Relaxed structures from a DFT study of the etch step (*O)SiF3 + CF4(g) → *OCF3 + SiF4(g) (CF4 breaking the last Si-O back bond; once the site has reacted with 2 HF) on amorphous SiO2 with 4.1 OH per nm²

They can include metastable forms, forms that only their symmetry keeps from distorting, and reference structures, such as a clean host or a free molecule. Many lattices were held, and may come from another functional. Learned potentials proposed many of the starting structures, and made any amorphous part.

A slab (3 F, 13 H, 59 O and 29 Si atoms), relaxed in r2SCAN+rVV10 with the first 34 atoms held:
104
Lattice="12.0481 0 0 -0.1842 12.0409 0 0 0 25" pbc="T T F"
H 6.495 8.504 6
H 1.397 2.37 6.221
H 5.891 4.253 6.189
H 11.44 11.547 6.235
O 0.269 11.591 6.618
O 0.771 2.226 6.933
O 8.161 3.645 7.092
H 10.633 4.226 7.212
Si 6.606 3.958 7.436
Si 6.571 8.685 7.449
Si 0.771 0.764 7.654
O 7.192 10.182 7.744
H 2.94 4.14 7.884
Si 9.444 3.98 8.027
O 5.941 2.668 8.148
O 7.549 7.546 8.092
O 5.076 8.57 8.086
O 2.237 0.405 8.21
O 6.488 5.182 8.481
O 9.145 0.083 8.704
O 11.695 0.874 8.784
O 9.067 5.368 8.81
O 3.884 10.753 8.875
O 9.703 2.679 8.951
Si 7.654 6.183 8.968
Si 7.948 10.878 9.001
Si 3.326 0.06 9.347
Si 10.2 1.178 9.301
Si 4.285 9.267 9.312
O 8.806 9.659 9.647
O 2.968 8.441 9.835
O 6.863 11.426 10.101
O 5.329 9.28 10.562
O 2.308 11.819 10.685
Si 2.946 4.269 9.35
O 2.969 5.867 9.494
O 4.482 1.15 9.661
Si 5.347 2.52 9.65
O 4.316 3.705 10
O 1.715 3.577 10.185
O 7.342 6.472 10.525
Si 2.871 7.022 10.59
O 6.581 2.673 10.688
O 10.27 1.043 10.906
Si 9.271 9.522 11.195
O 1.456 6.796 11.351
O 10.821 9.899 11.384
O 4.173 7.036 11.57
Si 1.286 3.247 11.728
Si 7.15 11.528 11.71
O 11.724 3.064 11.801
O 9.018 8.037 11.751
O 9.045 3.147 11.91
Si 7.69 7.132 11.949
Si 4.992 8.411 11.92
Si 10.374 2.199 12.043
Si 7.527 2.539 11.999
O 7.78 0.957 12.144
O 8.379 10.548 12.066
Si 2.058 0.273 12.153
O 2.044 1.898 12.248
O 0.365 11.782 12.324
O 6.442 8.023 12.504
O 1.698 4.525 12.667
Si 11.646 10.409 12.669
O 5.955 11.176 12.749
Si 1.222 6.078 12.787
O 4.009 9.236 12.897
O 8.007 6.037 13.076
O 0.603 9.211 13.067
O 6.757 3.064 13.32
O 2.797 11.605 13.28
O 11.745 6.135 13.352
O 10.414 1.482 13.49
O 2.045 7.042 13.83
H 7.23 3.651 13.947
O 10.667 10.853 13.898
Si 3.444 10.289 13.988
Si 1.293 8.42 14.313
H 6.575 1.457 14.388
Si 6.099 11.234 14.398
Si 10.75 0.31 14.538
Si 8.246 6.21 14.677
O 6.705 0.658 14.929
Si 11.301 6.546 14.885
O 9.726 6.828 14.932
O 2.359 9.481 14.912
O 7.169 10.133 14.948
O 4.645 10.774 14.943
H 8.088 10.429 14.975
O 8.092 4.66 15.15
O 0.068 0.762 15.285
O 0.097 7.904 15.289
H 7.14 8.097 15.27
O 7.157 7.137 15.411
O 9.513 0.172 15.595
O 11.579 5.347 15.938
H 0.404 0.23 16.01
H 8.275 4.351 16.041
H 0.432 5.101 16.155
F 8.366 2.311 16.653
Si 8.885 0.846 16.899
F 7.562 12.004 17.499
F 10.006 0.972 17.998

A slab (3 F, 13 H, 59 O and 29 Si atoms), relaxed in r2SCAN+rVV10 with the first 34 atoms held:
104
Lattice="12.0481 0 0 -0.1842 12.0409 0 0 0 25" pbc="T T F"
H 6.495 8.504 6
H 1.397 2.37 6.221
H 5.891 4.253 6.189
H 11.44 11.547 6.235
O 0.269 11.591 6.618
O 0.771 2.226 6.933
O 8.161 3.645 7.092
H 10.633 4.226 7.212
Si 6.606 3.958 7.436
Si 6.571 8.685 7.449
Si 0.771 0.764 7.654
O 7.192 10.182 7.744
H 2.94 4.14 7.884
Si 9.444 3.98 8.027
O 5.941 2.668 8.148
O 7.549 7.546 8.092
O 5.076 8.57 8.086
O 2.237 0.405 8.21
O 6.488 5.182 8.481
O 9.145 0.083 8.704
O 11.695 0.874 8.784
O 9.067 5.368 8.81
O 3.884 10.753 8.875
O 9.703 2.679 8.951
Si 7.654 6.183 8.968
Si 7.948 10.878 9.001
Si 3.326 0.06 9.347
Si 10.2 1.178 9.301
Si 4.285 9.267 9.312
O 8.806 9.659 9.647
O 2.968 8.441 9.835
O 6.863 11.426 10.101
O 5.329 9.28 10.562
O 2.308 11.819 10.685
Si 2.948 4.269 9.349
O 2.965 5.867 9.496
Si 5.346 2.52 9.649
O 4.48 1.151 9.66
O 4.319 3.709 9.999
O 1.72 3.568 10.18
O 7.344 6.469 10.526
Si 2.867 7.022 10.592
O 6.579 2.667 10.687
O 10.269 1.045 10.906
Si 9.269 9.522 11.196
O 1.453 6.796 11.353
O 10.816 9.901 11.391
O 4.171 7.037 11.571
Si 1.285 3.246 11.721
Si 7.148 11.528 11.71
O 11.721 3.071 11.789
O 9.017 8.036 11.75
O 9.039 3.153 11.902
Si 7.69 7.131 11.95
Si 4.99 8.412 11.921
Si 10.371 2.208 12.036
Si 7.525 2.536 11.998
O 7.786 0.956 12.144
O 8.372 10.542 12.068
Si 2.055 0.267 12.153
O 2.032 1.895 12.257
O 0.361 11.782 12.317
O 6.44 8.018 12.504
O 1.695 4.522 12.661
Si 11.639 10.414 12.677
O 5.951 11.181 12.747
Si 1.215 6.074 12.788
O 4.01 9.237 12.897
O 8.014 6.039 13.08
O 0.591 9.216 13.08
O 6.751 3.059 13.317
O 11.726 6.125 13.332
O 2.794 11.601 13.28
O 10.415 1.511 13.494
O 2.026 7.042 13.832
H 7.217 3.654 13.943
O 10.657 10.872 13.898
Si 3.44 10.286 13.993
Si 1.285 8.423 14.322
H 6.577 1.451 14.392
Si 6.096 11.23 14.396
Si 10.761 0.326 14.535
Si 8.244 6.204 14.681
O 6.705 0.65 14.931
Si 11.317 6.535 14.868
O 2.364 9.469 14.916
O 7.169 10.125 14.939
H 8.091 10.41 14.938
O 4.645 10.77 14.944
O 9.736 6.789 14.952
O 8.066 4.654 15.151
O 0.118 0.616 15.287
O 0.08 7.905 15.292
H 7.148 8.102 15.273
O 7.169 7.143 15.42
H 0.379 1.523 15.461
O 9.527 0.226 15.595
O 11.763 5.305 15.835
H 8.138 4.358 16.06
F 8.287 2.301 16.667
H 0.077 5.527 16.696
Si 8.878 0.859 16.906
F 7.598 11.961 17.502
F 9.988 1.05 18.004

A slab (3 F, 13 H, 59 O and 29 Si atoms), relaxed in r2SCAN+rVV10 with the first 34 atoms held:
104
Lattice="12.0481 0 0 -0.1842 12.0409 0 0 0 25" pbc="T T F"
H 6.495 8.504 6
H 1.397 2.37 6.221
H 5.891 4.253 6.189
H 11.44 11.547 6.235
O 0.269 11.591 6.618
O 0.771 2.226 6.933
O 8.161 3.645 7.092
H 10.633 4.226 7.212
Si 6.606 3.958 7.436
Si 6.571 8.685 7.449
Si 0.771 0.764 7.654
O 7.192 10.182 7.744
H 2.94 4.14 7.884
Si 9.444 3.98 8.027
O 5.941 2.668 8.148
O 7.549 7.546 8.092
O 5.076 8.57 8.086
O 2.237 0.405 8.21
O 6.488 5.182 8.481
O 9.145 0.083 8.704
O 11.695 0.874 8.784
O 9.067 5.368 8.81
O 3.884 10.753 8.875
O 9.703 2.679 8.951
Si 7.654 6.183 8.968
Si 7.948 10.878 9.001
Si 3.326 0.06 9.347
Si 10.2 1.178 9.301
Si 4.285 9.267 9.312
O 8.806 9.659 9.647
O 2.968 8.441 9.835
O 6.863 11.426 10.101
O 5.329 9.28 10.562
O 2.308 11.819 10.685
Si 2.947 4.268 9.35
O 2.965 5.866 9.497
Si 5.347 2.52 9.649
O 4.481 1.15 9.66
O 4.318 3.707 10
O 1.718 3.568 10.182
O 7.344 6.47 10.526
Si 2.868 7.022 10.592
O 6.581 2.669 10.686
O 10.268 1.045 10.907
Si 9.271 9.522 11.195
O 1.454 6.798 11.355
O 10.82 9.897 11.384
O 4.171 7.037 11.572
Si 1.284 3.245 11.724
Si 7.149 11.528 11.71
O 11.72 3.068 11.795
O 9.016 8.038 11.752
O 9.039 3.152 11.907
Si 7.689 7.133 11.95
Si 4.99 8.412 11.921
Si 10.37 2.205 12.039
Si 7.523 2.538 11.999
O 7.783 0.957 12.145
O 8.378 10.547 12.065
Si 2.057 0.266 12.154
O 2.032 1.894 12.258
O 0.363 11.778 12.318
O 6.44 8.021 12.504
O 1.695 4.522 12.663
Si 11.642 10.408 12.672
O 5.954 11.179 12.749
Si 1.215 6.074 12.789
O 4.007 9.237 12.895
O 8.011 6.04 13.079
O 0.596 9.211 13.075
O 6.747 3.061 13.316
O 11.728 6.127 13.336
O 2.798 11.602 13.279
O 10.414 1.502 13.495
O 2.03 7.04 13.832
H 7.209 3.657 13.944
O 10.655 10.859 13.89
Si 3.442 10.287 13.992
Si 1.288 8.422 14.321
H 6.569 1.459 14.388
Si 6.098 11.236 14.399
Si 10.76 0.311 14.53
Si 8.24 6.209 14.681
O 6.694 0.661 14.932
Si 11.319 6.535 14.875
O 2.364 9.471 14.914
O 7.179 10.145 14.948
O 4.647 10.768 14.942
O 9.737 6.774 14.953
H 8.091 10.459 14.993
O 8.04 4.663 15.155
O 0.117 0.593 15.283
O 0.086 7.904 15.294
H 7.163 8.121 15.264
O 7.174 7.162 15.413
H 0.38 1.497 15.471
O 9.525 0.209 15.591
O 11.749 5.316 15.864
H 8.15 4.362 16.06
H 0.244 5.537 16.623
F 8.344 2.319 16.657
Si 8.908 0.869 16.906
F 7.615 12.001 17.522
F 10.035 1.046 17.988

A slab (3 F, 13 H, 59 O and 29 Si atoms), relaxed in r2SCAN+rVV10 with the first 34 atoms held:
104
Lattice="12.0481 0 0 -0.1842 12.0409 0 0 0 27.5" pbc="T T F"
H 6.495 8.504 6
H 1.397 2.37 6.221
H 5.891 4.253 6.189
H 11.44 11.547 6.235
O 0.269 11.591 6.618
O 0.771 2.226 6.933
O 8.161 3.645 7.092
H 10.633 4.226 7.212
Si 6.606 3.958 7.436
Si 6.571 8.685 7.449
Si 0.771 0.764 7.654
O 7.192 10.182 7.743
H 2.94 4.14 7.884
Si 9.444 3.98 8.027
O 5.941 2.668 8.148
O 7.549 7.546 8.092
O 5.076 8.57 8.086
O 2.237 0.405 8.21
O 6.488 5.182 8.481
O 9.145 0.083 8.704
O 11.695 0.874 8.784
O 9.067 5.368 8.81
O 3.884 10.753 8.875
O 9.703 2.679 8.951
Si 7.654 6.183 8.968
Si 7.948 10.878 9
Si 3.326 0.06 9.347
Si 10.2 1.178 9.301
Si 4.285 9.267 9.312
O 8.806 9.659 9.647
O 2.968 8.441 9.835
O 6.863 11.426 10.101
O 5.329 9.28 10.562
O 2.308 11.819 10.685
Si 2.946 4.27 9.351
O 2.971 5.868 9.494
O 4.482 1.15 9.66
Si 5.347 2.52 9.65
O 4.315 3.705 10.001
O 1.714 3.582 10.187
O 7.342 6.473 10.524
Si 2.871 7.022 10.591
O 6.579 2.672 10.69
O 10.27 1.043 10.905
Si 9.272 9.523 11.195
O 1.457 6.796 11.352
O 10.822 9.899 11.382
O 4.173 7.037 11.572
Si 1.285 3.25 11.73
Si 7.151 11.528 11.709
O 11.723 3.064 11.802
O 9.017 8.038 11.752
O 9.044 3.147 11.91
Si 7.689 7.133 11.949
Si 4.991 8.412 11.92
Si 10.374 2.198 12.043
Si 7.526 2.538 12
O 7.781 0.957 12.144
O 8.381 10.549 12.066
Si 2.06 0.276 12.152
O 2.045 1.901 12.246
O 0.366 11.785 12.323
O 6.441 8.024 12.503
O 1.694 4.526 12.672
Si 11.65 10.409 12.664
O 5.956 11.176 12.747
Si 1.22 6.08 12.79
O 4.009 9.238 12.895
O 8.005 6.036 13.074
O 0.612 9.215 13.057
O 6.759 3.061 13.324
O 2.8 11.61 13.279
O 11.741 6.142 13.35
O 10.414 1.479 13.49
O 2.043 7.043 13.834
H 7.231 3.652 13.948
O 10.673 10.849 13.896
Si 3.446 10.293 13.986
Si 1.295 8.426 14.309
H 6.583 1.455 14.39
Si 6.103 11.233 14.395
Si 10.758 0.307 14.535
Si 8.242 6.217 14.675
O 6.712 0.654 14.928
Si 11.296 6.56 14.881
O 9.721 6.841 14.926
O 2.36 9.486 14.91
O 7.173 10.13 14.944
O 4.648 10.773 14.941
H 8.091 10.427 14.975
O 8.094 4.669 15.156
O 0.078 0.761 15.276
O 0.092 7.919 15.282
H 7.135 8.104 15.263
O 7.149 7.143 15.402
O 9.525 0.167 15.597
O 11.574 5.364 15.938
H 0.416 0.232 16.003
H 8.274 4.369 16.05
H 0.428 5.121 16.157
F 8.366 2.305 16.648
Si 8.901 0.846 16.9
F 7.588 11.998 17.51
F 10.027 0.988 17.99

A slab (1 C, 7 F, 13 H, 59 O and 29 Si atoms), relaxed in r2SCAN+rVV10 with the first 34 atoms held:
109
Lattice="12.0481 0 0 -0.1842 12.0409 0 0 0 27.5" pbc="T T F"
H 6.495 8.504 6
H 1.397 2.37 6.221
H 5.891 4.253 6.189
H 11.44 11.547 6.235
O 0.269 11.591 6.618
O 0.771 2.226 6.933
O 8.161 3.645 7.092
H 10.633 4.226 7.212
Si 6.606 3.958 7.436
Si 6.571 8.685 7.449
Si 0.771 0.764 7.654
O 7.192 10.182 7.743
H 2.94 4.14 7.884
Si 9.444 3.98 8.027
O 5.941 2.668 8.148
O 7.549 7.546 8.092
O 5.076 8.57 8.086
O 2.237 0.405 8.21
O 6.488 5.182 8.481
O 9.145 0.083 8.704
O 11.695 0.874 8.784
O 9.067 5.368 8.81
O 3.884 10.753 8.875
O 9.703 2.679 8.951
Si 7.654 6.183 8.968
Si 7.948 10.878 9
Si 3.326 0.06 9.347
Si 10.2 1.178 9.301
Si 4.285 9.267 9.312
O 8.806 9.659 9.647
O 2.968 8.441 9.835
O 6.863 11.426 10.101
O 5.329 9.28 10.562
O 2.308 11.819 10.685
Si 2.955 4.273 9.347
O 2.963 5.87 9.495
Si 5.346 2.52 9.647
O 4.478 1.154 9.66
O 4.327 3.716 9.998
O 1.732 3.566 10.176
O 7.337 6.455 10.528
Si 2.861 7.023 10.593
O 6.578 2.663 10.686
O 10.272 1.055 10.907
Si 9.251 9.514 11.204
O 1.446 6.794 11.353
O 10.791 9.896 11.431
O 4.164 7.036 11.572
Si 1.287 3.254 11.715
Si 7.141 11.534 11.708
O 11.719 3.108 11.753
O 9.001 8.026 11.752
O 9.036 3.167 11.888
Si 4.983 8.41 11.921
Si 10.379 2.238 12.014
Si 7.528 2.538 11.992
Si 7.678 7.117 11.953
O 7.796 0.959 12.142
O 8.349 10.532 12.074
Si 2.043 0.261 12.153
O 2.008 1.891 12.257
O 0.349 11.768 12.302
O 6.43 8.006 12.507
O 1.7 4.524 12.662
Si 11.614 10.423 12.71
O 5.933 11.197 12.732
Si 1.217 6.078 12.796
O 4.007 9.24 12.895
O 8 6.024 13.088
O 0.548 9.222 13.137
O 6.763 3.072 13.313
O 2.781 11.595 13.28
O 11.738 6.121 13.358
O 10.451 1.572 13.484
O 2.037 7.052 13.823
H 7.23 3.678 13.92
O 10.64 10.939 13.927
Si 3.432 10.283 13.995
Si 1.281 8.411 14.349
H 6.575 1.445 14.405
Si 6.091 11.232 14.381
Si 10.866 0.41 14.526
Si 8.237 6.228 14.685
H 8.091 10.347 14.824
O 6.724 0.635 14.921
Si 11.305 6.522 14.9
O 9.724 6.825 14.918
O 2.365 9.464 14.923
O 7.159 10.107 14.903
O 4.643 10.77 14.939
O 0.304 0.653 15.13
O 8.1 4.689 15.236
H 0.601 1.548 15.316
O 0.103 7.861 15.327
H 7.105 8.109 15.269
O 7.147 7.151 15.42
O 9.751 0.473 15.725
O 11.71 5.356 15.943
H 7.777 4.542 16.13
H 11.131 4.601 16.078
F 10.559 2.728 16.721
Si 9.537 1.524 16.904
F 8.117 2.18 16.938
F 8.892 9.878 17.305
F 7.309 11.319 17.649
F 6.908 9.2 17.845
C 7.811 10.146 18.028
F 9.817 0.882 18.302
F 8.143 10.207 19.307

A slab (1 C, 7 F, 13 H, 59 O and 29 Si atoms), relaxed in r2SCAN+rVV10 with the first 34 atoms held:
109
Lattice="12.0481 0 0 -0.1842 12.0409 0 0 0 27.5" pbc="T T F"
H 6.495 8.504 6
H 1.397 2.37 6.221
H 5.891 4.253 6.189
H 11.44 11.547 6.235
O 0.269 11.591 6.618
O 0.771 2.226 6.933
O 8.161 3.645 7.092
H 10.633 4.226 7.212
Si 6.606 3.958 7.436
Si 6.571 8.685 7.449
Si 0.771 0.764 7.654
O 7.192 10.182 7.743
H 2.94 4.14 7.884
Si 9.444 3.98 8.027
O 5.941 2.668 8.148
O 7.549 7.546 8.092
O 5.076 8.57 8.086
O 2.237 0.405 8.21
O 6.488 5.182 8.481
O 9.145 0.083 8.704
O 11.695 0.874 8.784
O 9.067 5.368 8.81
O 3.884 10.753 8.875
O 9.703 2.679 8.951
Si 7.654 6.183 8.968
Si 7.948 10.878 9
Si 3.326 0.06 9.347
Si 10.2 1.178 9.301
Si 4.285 9.267 9.312
O 8.806 9.659 9.647
O 2.968 8.441 9.835
O 6.863 11.426 10.101
O 5.329 9.28 10.562
O 2.308 11.819 10.685
Si 2.949 4.272 9.35
O 2.983 5.87 9.486
Si 5.346 2.518 9.647
O 4.483 1.148 9.659
O 4.317 3.703 10.002
O 1.715 3.586 10.185
O 7.356 6.464 10.53
Si 2.873 7.02 10.587
O 6.586 2.667 10.677
O 10.266 1.044 10.908
Si 9.266 9.527 11.198
O 1.455 6.786 11.334
O 10.812 9.916 11.379
O 4.175 7.035 11.569
Si 1.289 3.253 11.728
Si 7.14 11.535 11.708
O 11.726 3.06 11.803
O 9.018 8.043 11.763
O 9.045 3.153 11.908
Si 4.99 8.411 11.921
Si 10.373 2.202 12.041
Si 7.527 2.542 11.99
Si 7.695 7.127 11.955
O 7.784 0.962 12.146
O 8.364 10.545 12.072
Si 2.064 0.277 12.154
O 2.051 1.905 12.246
O 0.361 11.807 12.317
O 6.441 8.013 12.502
O 1.682 4.53 12.672
Si 11.646 10.429 12.657
O 5.934 11.194 12.73
Si 1.206 6.086 12.779
O 4.01 9.238 12.895
O 0.608 9.24 13.05
O 8.019 6.038 13.094
O 6.744 3.091 13.294
O 11.712 6.155 13.302
O 2.801 11.605 13.276
O 10.406 1.508 13.505
O 2.016 7.06 13.816
H 7.204 3.69 13.913
O 10.653 10.883 13.875
Si 3.439 10.286 13.992
Si 1.274 8.439 14.306
H 6.536 1.464 14.373
Si 6.082 11.249 14.383
Si 10.796 0.329 14.529
Si 8.219 6.232 14.7
H 8.084 10.306 14.653
O 6.655 0.669 14.916
Si 11.329 6.546 14.86
O 2.353 9.48 14.908
O 7.165 10.131 14.89
O 4.645 10.76 14.945
O 9.737 6.719 14.968
O 0.167 0.573 15.26
O 7.957 4.715 15.28
O 0.048 7.941 15.25
H 7.133 8.17 15.253
O 7.162 7.211 15.405
O 9.548 0.324 15.619
H 11.578 4.526 15.784
H 0.261 1.293 15.889
O 11.908 5.424 15.872
H 7.392 4.663 16.059
F 10.631 3.033 16.613
F 9.827 10.533 16.8
C 9.357 11.793 16.825
F 8.13 11.771 17.326
F 8.283 2.73 17.577
F 10.322 0.441 17.702
Si 9.668 3.407 17.806
F 9.482 4.956 17.843
F 10.31 2.931 19.14

A slab (1 C, 7 F, 13 H, 59 O and 29 Si atoms), relaxed in r2SCAN+rVV10 with the first 34 atoms held:
109
Lattice="12.0481 0 0 -0.1842 12.0409 0 0 0 27.5" pbc="T T F"
H 6.495 8.504 6
H 1.397 2.37 6.221
H 5.891 4.253 6.189
H 11.44 11.547 6.235
O 0.269 11.591 6.618
O 0.771 2.226 6.933
O 8.161 3.645 7.092
H 10.633 4.226 7.212
Si 6.606 3.958 7.436
Si 6.571 8.685 7.449
Si 0.771 0.764 7.654
O 7.192 10.182 7.743
H 2.94 4.14 7.884
Si 9.444 3.98 8.027
O 5.941 2.668 8.148
O 7.549 7.546 8.092
O 5.076 8.57 8.086
O 2.237 0.405 8.21
O 6.488 5.182 8.481
O 9.145 0.083 8.704
O 11.695 0.874 8.784
O 9.067 5.368 8.81
O 3.884 10.753 8.875
O 9.703 2.679 8.951
Si 7.654 6.183 8.968
Si 7.948 10.878 9
Si 3.326 0.06 9.347
Si 10.2 1.178 9.301
Si 4.285 9.267 9.312
O 8.806 9.659 9.647
O 2.968 8.441 9.835
O 6.863 11.426 10.101
O 5.329 9.28 10.562
O 2.308 11.819 10.685
Si 2.948 4.268 9.35
O 2.976 5.866 9.49
O 4.483 1.149 9.66
Si 5.348 2.519 9.65
O 4.316 3.704 10.002
O 1.715 3.578 10.183
O 7.341 6.473 10.524
Si 2.874 7.02 10.586
O 6.582 2.67 10.687
O 10.27 1.046 10.906
Si 9.269 9.522 11.197
O 1.457 6.792 11.342
O 10.817 9.903 11.389
O 4.174 7.035 11.569
Si 1.287 3.245 11.726
Si 7.148 11.527 11.71
O 11.724 3.066 11.799
O 9.017 8.037 11.752
O 9.041 3.149 11.91
Si 7.687 7.133 11.949
Si 4.99 8.411 11.92
Si 10.373 2.203 12.041
Si 7.524 2.537 12.001
O 7.781 0.956 12.145
O 8.376 10.546 12.068
Si 2.057 0.271 12.153
O 2.044 1.896 12.246
O 0.364 11.783 12.322
O 6.441 8.025 12.504
O 1.706 4.522 12.664
Si 11.641 10.413 12.674
O 5.953 11.175 12.749
Si 1.225 6.073 12.777
O 4.005 9.234 12.895
O 8.002 6.037 13.075
O 0.596 9.213 13.069
O 6.749 3.056 13.32
O 11.745 6.122 13.332
O 2.794 11.602 13.281
O 10.41 1.489 13.49
O 2.041 7.038 13.823
H 7.207 3.655 13.948
O 10.668 10.865 13.904
Si 3.44 10.285 13.988
Si 1.288 8.415 14.309
H 6.576 1.455 14.393
Si 6.098 11.232 14.398
Si 10.767 0.325 14.54
Si 8.234 6.21 14.677
O 6.707 0.653 14.931
Si 11.309 6.514 14.87
O 9.733 6.773 14.938
O 2.354 9.474 14.911
O 7.173 10.137 14.95
O 4.644 10.768 14.941
H 8.086 10.447 15.014
O 8.025 4.669 15.156
O 0.098 0.784 15.258
O 0.089 7.884 15.275
H 7.169 8.132 15.252
O 7.174 7.173 15.403
O 9.547 0.199 15.62
O 11.615 5.315 15.915
H 0.433 0.255 15.987
H 8.219 4.347 16.039
H 0.473 5.058 16.099
F 9.683 9.289 16.489
F 8.329 2.339 16.61
Si 8.911 0.906 16.903
F 11.562 10.251 16.988
F 7.808 0.003 17.539
C 10.542 9.533 17.465
F 10.035 1.127 17.982
F 10.995 8.4 17.962
F 9.939 10.23 18.417

A slab (1 C, 7 F, 13 H, 59 O and 29 Si atoms), relaxed in r2SCAN+rVV10 with the first 34 atoms held:
109
Lattice="12.0481 0 0 -0.1842 12.0409 0 0 0 27.5" pbc="T T F"
H 6.495 8.504 6
H 1.397 2.37 6.221
H 5.891 4.253 6.189
H 11.44 11.547 6.235
O 0.269 11.591 6.618
O 0.771 2.226 6.933
O 8.161 3.645 7.092
H 10.633 4.226 7.212
Si 6.606 3.958 7.436
Si 6.571 8.685 7.449
Si 0.771 0.764 7.654
O 7.192 10.182 7.743
H 2.94 4.14 7.884
Si 9.444 3.98 8.027
O 5.941 2.668 8.148
O 7.549 7.546 8.092
O 5.076 8.57 8.086
O 2.237 0.405 8.21
O 6.488 5.182 8.481
O 9.145 0.083 8.704
O 11.695 0.874 8.784
O 9.067 5.368 8.81
O 3.884 10.753 8.875
O 9.703 2.679 8.951
Si 7.654 6.183 8.968
Si 7.948 10.878 9
Si 3.326 0.06 9.347
Si 10.2 1.178 9.301
Si 4.285 9.267 9.312
O 8.806 9.659 9.647
O 2.968 8.441 9.835
O 6.863 11.426 10.101
O 5.329 9.28 10.562
O 2.308 11.819 10.685
Si 2.949 4.268 9.349
O 2.97 5.866 9.493
Si 5.346 2.519 9.649
O 4.481 1.15 9.659
O 4.318 3.707 10.001
O 1.719 3.567 10.177
O 7.344 6.47 10.526
Si 2.869 7.021 10.589
O 6.58 2.667 10.684
O 10.27 1.05 10.907
Si 9.267 9.524 11.198
O 1.454 6.79 11.346
O 10.812 9.908 11.399
O 4.172 7.035 11.569
Si 1.288 3.245 11.719
Si 7.147 11.529 11.71
O 11.722 3.076 11.79
O 9.018 8.038 11.751
O 9.035 3.159 11.897
Si 7.69 7.133 11.949
Si 4.989 8.411 11.921
Si 10.369 2.217 12.033
Si 7.522 2.538 11.996
O 7.786 0.958 12.143
O 8.369 10.543 12.069
Si 2.055 0.266 12.153
O 2.032 1.893 12.255
O 0.36 11.783 12.318
O 6.44 8.019 12.504
O 1.71 4.518 12.657
Si 11.633 10.421 12.686
O 5.95 11.183 12.748
Si 1.225 6.068 12.783
O 4.008 9.237 12.896
O 8.017 6.043 13.079
O 0.576 9.217 13.091
O 6.744 3.057 13.314
O 11.737 6.101 13.328
O 2.792 11.599 13.28
O 10.406 1.525 13.494
O 2.03 7.044 13.822
H 7.197 3.663 13.939
O 10.656 10.891 13.907
Si 3.437 10.283 13.994
Si 1.281 8.416 14.322
H 6.577 1.453 14.394
Si 6.095 11.232 14.397
Si 10.773 0.349 14.538
Si 8.24 6.208 14.681
O 6.707 0.652 14.933
Si 11.33 6.496 14.866
O 2.358 9.466 14.914
O 7.171 10.134 14.945
O 4.643 10.769 14.942
O 9.749 6.737 14.967
H 8.087 10.436 14.999
O 8.006 4.666 15.151
O 0.139 0.658 15.264
O 0.079 7.877 15.287
H 7.182 8.139 15.255
H 0.428 1.569 15.354
O 7.191 7.18 15.411
O 9.559 0.258 15.624
O 11.804 5.258 15.808
H 8.082 4.356 16.055
F 9.616 9.32 16.479
F 8.271 2.353 16.612
H -0.082 5.435 16.738
Si 8.907 0.942 16.908
F 11.521 10.231 16.962
C 10.493 9.557 17.446
F 7.837 0.007 17.554
F 10.02 1.227 17.983
F 10.905 8.406 17.959
F 9.907 10.274 18.397

A slab (1 C, 7 F, 13 H, 59 O and 29 Si atoms), relaxed in r2SCAN+rVV10 with the first 34 atoms held:
109
Lattice="12.0481 0 0 -0.1842 12.0409 0 0 0 27.5" pbc="T T F"
H 6.495 8.504 6
H 1.397 2.37 6.221
H 5.891 4.253 6.189
H 11.44 11.547 6.235
O 0.269 11.591 6.618
O 0.771 2.226 6.933
O 8.161 3.645 7.092
H 10.633 4.226 7.212
Si 6.606 3.958 7.436
Si 6.571 8.685 7.449
Si 0.771 0.764 7.654
O 7.192 10.182 7.743
H 2.94 4.14 7.884
Si 9.444 3.98 8.027
O 5.941 2.668 8.148
O 7.549 7.546 8.092
O 5.076 8.57 8.086
O 2.237 0.405 8.21
O 6.488 5.182 8.481
O 9.145 0.083 8.704
O 11.695 0.874 8.784
O 9.067 5.368 8.81
O 3.884 10.753 8.875
O 9.703 2.679 8.951
Si 7.654 6.183 8.968
Si 7.948 10.878 9
Si 3.326 0.06 9.347
Si 10.2 1.178 9.301
Si 4.285 9.267 9.312
O 8.806 9.659 9.647
O 2.968 8.441 9.835
O 6.863 11.426 10.101
O 5.329 9.28 10.562
O 2.308 11.819 10.685
Si 2.95 4.27 9.349
O 2.969 5.868 9.495
Si 5.346 2.52 9.649
O 4.48 1.151 9.659
O 4.32 3.709 10
O 1.721 3.571 10.179
O 7.344 6.468 10.526
Si 2.868 7.022 10.592
O 6.578 2.666 10.686
O 10.271 1.05 10.906
Si 9.267 9.523 11.198
O 1.454 6.792 11.351
O 10.812 9.905 11.396
O 4.171 7.037 11.572
Si 1.286 3.249 11.721
Si 7.147 11.531 11.709
O 11.722 3.081 11.785
O 9.016 8.036 11.752
O 9.037 3.161 11.893
Si 4.99 8.411 11.921
Si 10.371 2.219 12.03
Si 7.526 2.539 11.995
Si 7.69 7.13 11.95
O 7.791 0.959 12.142
O 8.367 10.542 12.069
Si 2.055 0.268 12.153
O 2.03 1.896 12.255
O 0.361 11.783 12.319
O 6.439 8.016 12.505
O 1.702 4.522 12.663
Si 11.633 10.42 12.683
O 5.947 11.192 12.745
Si 1.22 6.074 12.789
O 4.012 9.24 12.897
O 8.016 6.037 13.079
O 0.579 9.219 13.09
O 6.753 3.06 13.316
O 11.732 6.116 13.336
O 2.796 11.603 13.279
O 10.413 1.527 13.489
O 2.028 7.048 13.829
H 7.217 3.656 13.941
O 10.649 10.887 13.899
Si 3.441 10.288 13.993
Si 1.282 8.423 14.326
H 6.574 1.461 14.386
Si 6.095 11.24 14.394
Si 10.757 0.344 14.532
Si 8.246 6.204 14.681
O 6.695 0.663 14.931
Si 11.321 6.525 14.87
O 2.362 9.473 14.914
O 7.173 10.138 14.931
H 8.095 10.426 14.927
O 4.646 10.771 14.943
O 9.739 6.783 14.954
O 8.059 4.656 15.156
O 0.114 0.645 15.279
O 0.082 7.895 15.296
H 7.154 8.107 15.265
H 0.4 1.556 15.383
O 7.173 7.149 15.414
O 9.518 0.253 15.585
O 11.769 5.29 15.829
H 8.121 4.368 16.069
F 8.318 2.297 16.745
H -0.023 5.496 16.731
Si 8.888 0.839 16.925
F 11.156 10.367 17.023
F 7.596 11.938 17.493
F 0.972 9.57 17.782
F 10.005 0.962 18.027
C -0.016 10.418 18.022
F 0.465 11.642 18.134
F 11.421 10.075 19.149
